Relaxed structures from a DFT study of Sb on Te's site at the perfect screw dislocation in CdTe (F-43m)

They can include metastable forms and reference structures, such as a clean host or a free molecule. Learned potentials proposed many of the starting structures, and made any amorphous part.

The defect in the dipole's cell (Cd288SbTe287, charge -1), relaxed in r2SCAN:
576
Lattice="24.4714 -22.6404 2.3182 23.7863 22.6404 -2.3204 0 0 18.5481" pbc="T T T"
Te 14.333 10.69 -0.953
Cd 33.039 11.858 -0.911
Te 19.639 7.012 -0.712
Te 27.675 7.13 -0.679
Te 30.354 10.927 -0.729
Cd 16.989 11.675 -0.713
Cd 22.303 7.991 -0.638
Te 22.314 10.828 -0.602
Cd 24.98 11.804 -0.602
Te 17.014 14.505 -0.573
Cd 27.64 15.609 -0.506
Te 24.974 14.637 -0.428
Cd 19.657 15.516 -0.42
Te 27.587 18.437 -0.221
Te 19.657 18.338 -0.073
Cd 22.295 19.344 -0.093
Te 2.294 -0.456 0.234
Cd 4.951 0.518 0.285
Cd 45.205 0.459 0.341
Cd 14.443 -3.311 0.474
Te 42.545 -0.521 0.468
Te 10.3 -0.443 0.512
Te 4.907 3.344 0.554
Cd 37.203 0.428 0.807
Cd 39.776 4.216 0.78
Cd 7.574 4.288 0.757
Te 7.573 7.122 0.818
Te 36.349 -4.558 0.893
Te 37.094 3.26 0.99
Te 39.744 7.05 0.969
Cd 10.262 8.003 1.105
Cd 34.39 8.048 1.214
Cd 36.137 -7.423 1.264
Te 12.949 3.229 1.307
Cd 12.964 11.669 1.315
Cd 11.918 -6.957 1.409
Cd 12.92 0.394 1.411
Cd 31.683 4.327 1.438
Te 15.642 6.959 1.442
Te 34.374 10.885 1.382
Te 34.447 -0.332 1.458
Te 31.698 7.153 1.46
Te 9.247 -7.945 1.615
Cd 15.641 4.124 1.569
Cd 18.307 7.929 1.61
Cd 26.318 8.05 1.644
Te 18.32 10.763 1.62
Cd 28.996 11.853 1.603
Te 11.925 -4.125 1.726
Te 20.986 3.259 1.734
Te 29.024 3.364 1.684
Te 23.653 7.074 1.686
Te 26.328 10.884 1.71
Cd 20.981 11.746 1.729
Cd 34.174 -3.066 1.787
Te 18.342 -0.566 1.848
Cd 23.646 4.241 1.767
Te 28.992 14.685 1.797
Cd 29.022 0.542 1.878
Te 20.976 14.578 1.901
Cd 23.634 15.563 1.911
Cd 6.464 -3.227 1.982
Te 26.379 -0.454 1.999
Cd 20.993 0.427 1.954
Cd 38.833 -3.404 2.139
Cd 26.256 19.376 2.133
Te 23.603 18.389 2.213
Cd 26.474 -3.263 2.434
Te 23.837 -4.264 2.451
Te 31.782 -4.253 2.45
Cd 18.503 -3.35 2.506
Te 46.557 -0.487 2.633
Te 6.292 -0.436 2.588
Cd 0.957 0.491 2.577
Cd 24.029 -18.396 2.838
Cd 23.944 -7.088 2.78
Te 15.856 -4.301 2.8
Cd 41.129 0.372 2.828
Cd 8.939 0.537 2.835
Te 21.36 -19.354 2.903
Te 21.284 -8.057 2.853
Te 29.346 -7.977 2.86
Te 24.01 -15.562 2.967
Cd 26.68 -14.606 2.98
Te 26.677 -11.767 2.954
Cd 21.301 -10.889 2.983
Cd 29.35 -10.821 3.045
Cd 32.048 -7.103 2.996
Cd 18.639 -14.665 3.088
Te 18.629 -11.831 3.148
Cd 15.919 -7.118 3.106
Te 38.471 -0.671 3.052
Te 41.103 3.219 3.066
Te 8.927 3.36 3.087
Te 34.731 -11.794 3.283
Cd 35.752 4.24 3.34
Cd 38.405 8.02 3.311
Cd 13.261 -10.804 3.503
Te 11.602 7.047 3.453
Te 35.728 7.075 3.508
Te 37.466 -8.144 3.644
Cd 11.603 4.206 3.59
Te 13.252 -7.968 3.683
Te 33.054 3.382 3.724
Cd 14.291 7.931 3.729
Te 14.3 10.765 3.663
Cd 33.039 11.857 3.722
Te 14.302 -0.658 3.849
Cd 33.018 0.564 3.826
Cd 30.344 8.094 3.788
Te 16.97 3.19 3.917
Te 19.644 7.008 3.944
Te 30.355 10.924 3.9
Cd 16.97 11.706 3.926
Cd 40.128 -7.166 4.031
Cd 7.885 -7.014 3.959
Cd 19.632 4.17 4.045
Cd 27.664 4.293 4.003
Te 27.678 7.124 3.951
Cd 22.306 7.989 4.008
Cd 24.98 11.802 4.042
Cd 16.948 0.345 4.13
Te 25.005 3.315 4.089
Te 22.316 10.824 4.051
Te 16.962 14.535 4.059
Cd 27.636 15.609 4.137
Cd 10.463 -3.171 4.166
Te 30.39 -0.429 4.196
Te 24.971 14.634 4.223
Cd 19.617 15.514 4.219
Te 7.818 -4.177 4.267
Te 22.366 -0.505 4.293
Cd 25.015 0.487 4.298
Te 27.589 18.436 4.434
Te 40.113 -4.366 4.465
Cd 42.741 -3.353 4.549
Te 19.591 18.34 4.541
Cd 22.24 19.334 4.539
Cd 22.489 -3.313 4.748
Te 19.849 -4.306 4.836
Te 27.843 -4.234 4.756
Cd 30.469 -3.212 4.768
Te 2.301 -0.453 4.876
Cd 4.956 0.524 4.925
Cd 45.176 0.438 4.973
Te 25.376 -19.322 5.147
Te 25.307 -8.017 5.106
Cd 14.443 -3.309 5.112
Te 42.516 -0.552 5.103
Te 10.303 -0.435 5.149
Cd 19.988 -18.45 5.238
Cd 28.041 -18.357 5.195
Cd 19.935 -7.126 5.168
Cd 27.974 -7.06 5.157
Te 4.913 3.351 5.192
Te 28.033 -15.522 5.301
Cd 22.651 -14.653 5.29
Te 22.651 -11.815 5.299
Cd 25.319 -10.854 5.266
Te 36.294 -4.279 5.266
Te 19.98 -15.612 5.393
Cd 30.706 -14.571 5.441
Te 30.714 -11.731 5.377
Te 17.27 -8.064 5.416
Te 33.434 -7.959 5.362
Cd 39.773 4.204 5.408
Cd 7.578 4.3 5.394
Cd 17.28 -10.895 5.477
Cd 37.143 0.405 5.454
Te 7.577 7.135 5.455
Cd 33.402 -10.808 5.574
Te 37.093 3.247 5.618
Te 39.742 7.041 5.603
Cd 10.263 8.026 5.743
Te 14.598 -11.785 5.794
Cd 34.387 8.052 5.848
Cd 36.111 -7.021 5.89
Te 12.951 3.245 5.943
Cd 12.944 11.772 5.928
Cd 11.918 -6.957 6.043
Cd 12.923 0.408 6.048
Cd 31.682 4.328 6.049
Te 34.373 10.888 6.017
Te 15.623 7.011 6.078
Te 31.696 7.155 6.087
Te 9.248 -7.945 6.248
Te 34.403 -0.292 6.152
Cd 15.633 4.17 6.206
Cd 18.298 7.951 6.25
Cd 29.005 11.849 6.236
Te 29.025 3.359 6.312
Te 23.664 7.067 6.324
Cd 26.328 8.044 6.277
Te 18.299 10.787 6.262
Te 26.338 10.877 6.345
Te 11.925 -4.124 6.36
Te 20.995 3.254 6.374
Cd 23.654 4.235 6.404
Cd 20.966 11.755 6.37
Te 28.999 14.68 6.429
Cd 34.223 -3.054 6.522
Te 18.348 -0.574 6.485
Cd 29.017 0.535 6.498
Te 20.945 14.587 6.542
Cd 23.609 15.564 6.55
Cd 6.464 -3.224 6.626
Te 26.374 -0.459 6.627
Cd 20.997 0.423 6.589
Cd 38.538 -3.438 6.803
Cd 26.217 19.369 6.773
Te 23.556 18.389 6.851
Cd 26.478 -3.271 7.039
Te 23.839 -4.268 7.077
Te 31.797 -4.223 7.131
Cd 18.503 -3.356 7.142
Te 6.296 -0.432 7.227
Cd 0.943 0.484 7.211
Te 46.541 -0.493 7.265
Cd 23.948 -7.091 7.412
Te 15.855 -4.302 7.436
Te 21.348 -19.371 7.538
Cd 24.017 -18.404 7.474
Te 21.287 -8.059 7.489
Te 29.341 -7.975 7.499
Cd 41.113 0.371 7.456
Cd 8.942 0.546 7.472
Te 24.007 -15.569 7.603
Cd 26.677 -14.608 7.616
Te 26.678 -11.769 7.591
Cd 21.3 -10.892 7.619
Cd 32.031 -7.074 7.63
Cd 18.635 -14.67 7.723
Cd 29.351 -10.819 7.68
Cd 15.918 -7.119 7.742
Te 38.453 -0.647 7.696
Te 41.098 3.22 7.7
Te 8.932 3.37 7.724
Te 18.629 -11.835 7.784
Te 34.731 -11.772 7.925
Cd 38.406 8.022 7.943
Cd 35.752 4.246 7.961
Cd 13.26 -10.803 8.139
Te 11.605 7.067 8.089
Te 35.729 7.083 8.141
Te 37.402 -8.035 8.238
Cd 11.607 4.223 8.226
Te 13.251 -7.966 8.319
Te 14.256 10.857 8.303
Te 33.038 3.444 8.366
Cd 14.276 8.012 8.361
Cd 30.348 8.092 8.421
Cd 33.041 11.858 8.361
Te 14.305 -0.657 8.482
Cd 32.969 0.639 8.466
Te 16.975 3.19 8.534
Te 30.358 10.923 8.537
Cd 7.89 -7.015 8.594
Cd 27.67 4.292 8.633
Te 19.649 7.011 8.57
Te 27.682 7.122 8.588
Cd 22.313 7.987 8.64
Cd 16.945 11.744 8.562
Cd 40.072 -7.127 8.671
Te 25.012 3.311 8.726
Cd 19.635 4.173 8.678
Te 22.322 10.822 8.677
Cd 24.987 11.798 8.672
Te 16.909 14.578 8.704
Cd 10.47 -3.17 8.801
Te 30.364 -0.407 8.837
Cd 16.951 0.345 8.76
Te 24.977 14.63 8.843
Cd 27.642 15.604 8.766
Te 7.826 -4.179 8.903
Te 22.366 -0.508 8.93
Cd 25.014 0.483 8.929
Cd 19.58 15.529 8.858
Te 40.042 -4.314 9.055
Te 27.589 18.432 9.054
Cd 42.692 -3.342 9.167
Te 19.513 18.355 9.186
Cd 22.179 19.325 9.179
Te 27.803 -4.238 9.387
Cd 22.491 -3.317 9.375
Cd 30.41 -3.194 9.393
Te 19.85 -4.308 9.471
Te 2.292 -0.457 9.51
Cd 45.169 0.44 9.605
Cd 4.949 0.52 9.56
Te 25.303 -8.02 9.744
Cd 14.446 -3.308 9.749
Te 42.507 -0.54 9.734
Te 25.371 -19.327 9.781
Cd 28.036 -18.36 9.831
Cd 19.935 -7.128 9.802
Cd 27.97 -7.061 9.796
Te 10.305 -0.436 9.783
Te 4.912 3.348 9.827
Cd 19.983 -18.453 9.873
Te 28.031 -15.524 9.937
Cd 22.649 -14.656 9.926
Te 22.651 -11.818 9.935
Cd 25.319 -10.857 9.903
Te 19.979 -15.615 10.028
Te 30.709 -11.73 10.016
Te 33.418 -7.951 10.002
Cd 39.769 4.212 10.038
Cd 7.577 4.302 10.031
Cd 30.704 -14.571 10.08
Cd 17.281 -10.895 10.112
Te 17.27 -8.064 10.051
Te 36.241 -4.244 10.062
Cd 37.139 0.434 10.062
Te 7.582 7.138 10.092
Cd 33.392 -10.799 10.215
Te 39.742 7.048 10.238
Te 37.085 3.272 10.253
Te 14.599 -11.783 10.429
Cd 10.269 8.035 10.383
Cd 34.392 8.054 10.485
Cd 36.086 -7.009 10.555
Te 12.953 3.243 10.574
Cd 12.915 11.871 10.596
Cd 11.919 -6.955 10.681
Cd 12.924 0.406 10.681
Cd 31.675 4.357 10.705
Te 15.636 6.994 10.663
Te 31.694 7.179 10.733
Te 34.376 10.891 10.656
Te 34.383 -0.226 10.767
Cd 15.638 4.156 10.823
Te 9.25 -7.945 10.886
Cd 18.302 7.957 10.873
Cd 26.331 8.042 10.915
Te 18.307 10.793 10.87
Cd 29.006 11.846 10.874
Te 11.928 -4.122 10.999
Te 20.997 3.253 11.008
Te 29.021 3.376 10.956
Cd 23.658 4.233 11.04
Te 23.666 7.067 10.96
Te 26.338 10.876 10.981
Cd 20.974 11.756 10.992
Cd 34.078 -2.965 11.069
Te 18.35 -0.571 11.12
Cd 28.994 0.556 11.135
Te 20.963 14.589 11.146
Te 28.999 14.678 11.065
Cd 21.001 0.422 11.227
Cd 23.627 15.56 11.171
Cd 6.464 -3.228 11.256
Te 26.361 -0.456 11.267
Cd 38.567 -3.36 11.407
Cd 26.232 19.369 11.392
Te 23.573 18.388 11.451
Te 23.821 -4.27 11.714
Cd 26.455 -3.268 11.675
Te 31.731 -4.223 11.753
Cd 18.508 -3.354 11.778
Cd 0.937 0.477 11.846
Te 46.532 -0.497 11.897
Te 6.291 -0.438 11.861
Cd 23.942 -7.093 12.047
Cd 24.016 -18.406 12.109
Te 21.282 -8.061 12.125
Te 29.335 -7.975 12.143
Te 15.859 -4.3 12.073
Cd 41.123 0.399 12.087
Cd 8.938 0.535 12.105
Te 21.347 -19.37 12.173
Te 24.006 -15.571 12.239
Te 26.676 -11.77 12.229
Cd 26.676 -14.609 12.253
Cd 21.299 -10.893 12.254
Cd 29.349 -10.82 12.321
Cd 32.024 -7.073 12.269
Te 38.456 -0.597 12.315
Te 41.101 3.241 12.334
Cd 18.636 -14.669 12.358
Te 18.628 -11.834 12.42
Cd 15.921 -7.117 12.378
Te 8.928 3.358 12.357
Te 34.733 -11.758 12.563
Cd 35.756 4.252 12.606
Cd 38.408 8.026 12.579
Te 11.606 7.046 12.72
Cd 13.262 -10.8 12.775
Te 35.73 7.088 12.781
Cd 11.604 4.204 12.86
Te 14.304 10.771 12.86
Te 13.254 -7.964 12.957
Te 37.324 -7.916 12.994
Te 33.039 3.459 13.013
Cd 14.296 7.934 12.959
Cd 33.042 11.858 12.999
Te 14.305 -0.658 13.117
Cd 32.94 0.657 13.085
Cd 30.347 8.098 13.072
Cd 7.889 -7.017 13.232
Te 16.972 3.191 13.164
Te 19.644 7.012 13.197
Te 27.681 7.126 13.231
Te 30.357 10.928 13.18
Cd 16.961 11.734 13.181
Cd 40.037 -7.109 13.341
Cd 19.633 4.173 13.309
Cd 27.668 4.296 13.282
Cd 22.308 7.989 13.273
Te 22.319 10.825 13.308
Cd 24.985 11.799 13.307
Te 16.973 14.569 13.299
Cd 10.467 -3.174 13.438
Cd 16.95 0.346 13.394
Te 25.011 3.313 13.368
Cd 27.642 15.604 13.401
Te 7.822 -4.181 13.538
Te 30.343 -0.381 13.475
Te 24.976 14.632 13.477
Cd 19.637 15.535 13.474
Te 22.368 -0.506 13.572
Cd 25.018 0.486 13.578
Te 39.921 -4.281 13.741
Te 27.586 18.432 13.686
Cd 42.605 -3.33 13.825
Te 19.579 18.364 13.761
Cd 22.237 19.34 13.782
Te 27.777 -4.234 14.022
Cd 22.492 -3.314 14.021
Cd 30.372 -3.162 14.008
Te 19.85 -4.305 14.111
Te 2.289 -0.46 14.144
Cd 45.178 0.437 14.24
Cd 4.947 0.512 14.195
Te 25.368 -19.333 14.416
Te 25.294 -8.02 14.381
Cd 19.936 -7.125 14.44
Cd 27.957 -7.056 14.433
Cd 14.447 -3.31 14.385
Te 42.507 -0.525 14.368
Te 10.303 -0.439 14.419
Cd 19.99 -18.445 14.509
Cd 28.033 -18.365 14.466
Cd 25.316 -10.857 14.539
Te 4.904 3.338 14.463
Te 28.029 -15.529 14.573
Cd 22.652 -14.653 14.563
Te 22.649 -11.817 14.572
Te 33.423 -7.953 14.648
Te 19.98 -15.608 14.665
Cd 30.702 -14.577 14.716
Te 30.709 -11.735 14.656
Cd 17.282 -10.893 14.748
Te 17.271 -8.062 14.689
Cd 37.174 0.43 14.718
Cd 39.776 4.22 14.679
Cd 7.57 4.278 14.666
Te 7.567 7.112 14.728
Cd 33.393 -10.806 14.856
Te 37.095 3.27 14.893
Te 39.744 7.055 14.875
Cd 10.255 7.984 15.017
Te 14.6 -11.779 15.066
Cd 34.393 8.053 15.127
Te 12.95 3.235 15.212
Cd 12.999 11.52 15.237
Cd 11.92 -6.956 15.319
Te 34.408 -0.257 15.338
Cd 12.922 0.4 15.318
Te 15.629 6.986 15.308
Te 34.375 10.89 15.296
Cd 31.677 4.349 15.359
Te 31.696 7.172 15.379
Te 9.25 -7.945 15.524
Cd 36.068 -7.093 15.451
Cd 15.637 4.148 15.459
Cd 18.297 7.945 15.505
Te 18.309 10.782 15.497
Cd 29.001 11.85 15.515
Te 11.928 -4.124 15.635
Te 20.991 3.256 15.644
Te 29.022 3.374 15.603
Te 23.659 7.071 15.596
Cd 26.324 8.047 15.554
Te 26.333 10.88 15.62
Cd 20.974 11.757 15.626
Cd 23.651 4.237 15.679
Te 28.995 14.682 15.704
Te 18.346 -0.57 15.756
Cd 29.009 0.554 15.809
Te 20.972 14.59 15.785
Cd 23.635 15.568 15.81
Cd 6.462 -3.231 15.892
Te 26.372 -0.453 15.916
Cd 20.997 0.425 15.865
Cd 26.236 19.372 16.029
Cd 34.128 -2.892 16.117
Te 23.577 18.396 16.087
Cd 38.825 -3.329 16.227
Te 31.692 -4.205 16.347
Cd 26.463 -3.265 16.328
Te 23.827 -4.265 16.359
Cd 18.507 -3.353 16.417
Te 46.541 -0.49 16.535
Te 6.288 -0.442 16.498
Cd 0.945 0.483 16.483
Sb 36.306 -4.484 16.568
Cd 24.018 -18.406 16.744
Cd 23.943 -7.088 16.688
Te 15.859 -4.301 16.711
Cd 41.188 0.446 16.737
Cd 8.937 0.527 16.744
Te 21.349 -19.37 16.809
Te 21.283 -8.056 16.764
Te 29.321 -7.976 16.777
Te 24.006 -15.571 16.875
Cd 26.676 -14.611 16.888
Te 26.672 -11.772 16.864
Cd 21.301 -10.888 16.892
Cd 31.999 -7.05 16.882
Cd 18.639 -14.663 16.995
Cd 29.343 -10.821 16.955
Cd 15.92 -7.118 17.016
Te 38.533 -0.552 16.969
Te 8.923 3.35 16.997
Te 41.123 3.277 16.978
Te 18.629 -11.829 17.057
Te 34.735 -11.816 17.195
Cd 35.763 4.243 17.245
Cd 38.409 8.022 17.22
Cd 13.262 -10.801 17.414
Te 11.602 7.027 17.364
Te 35.731 7.079 17.42
Cd 11.6 4.187 17.502
Te 37.57 -8.305 17.573
Te 13.253 -7.965 17.595
Te 33.055 3.414 17.649
Cd 14.306 7.862 17.646
Cd 33.01 0.607 17.72
Cd 30.343 8.097 17.712
Te 14.302 -0.66 17.756
Te 16.967 3.19 17.806
Cd 7.888 -7.017 17.869
Cd 19.628 4.173 17.947
Cd 27.662 4.3 17.922
Cd 40.156 -7.179 17.982
Cd 16.947 0.345 18.032
Te 25.005 3.316 18.006
Cd 10.466 -3.177 18.075
Te 30.392 -0.41 18.12
Te 7.821 -4.181 18.175
Te 22.365 -0.504 18.21
Cd 25.014 0.488 18.219
Te 40.278 -4.362 18.412
Cd 42.885 -3.301 18.482
Te 27.79 -4.234 18.677
Cd 22.494 -3.312 18.664
Cd 30.397 -3.206 18.663
Te 19.852 -4.302 18.751
Te 25.297 -8.017 19.02
Te 25.368 -19.329 19.054
Cd 20.013 -18.424 19.146
Cd 28.034 -18.367 19.104
Cd 19.935 -7.123 19.08
Cd 27.962 -7.057 19.078
Te 28.023 -15.532 19.211
Cd 22.661 -14.644 19.199
Te 22.652 -11.809 19.21
Cd 25.32 -10.853 19.177
Te 33.399 -8.001 19.248
Te 19.988 -15.591 19.302
Te 30.696 -11.752 19.287
Te 17.271 -8.062 19.327
Cd 30.696 -14.592 19.353
Cd 17.282 -10.894 19.387
Cd 33.384 -10.851 19.478
Te 14.6 -11.783 19.704
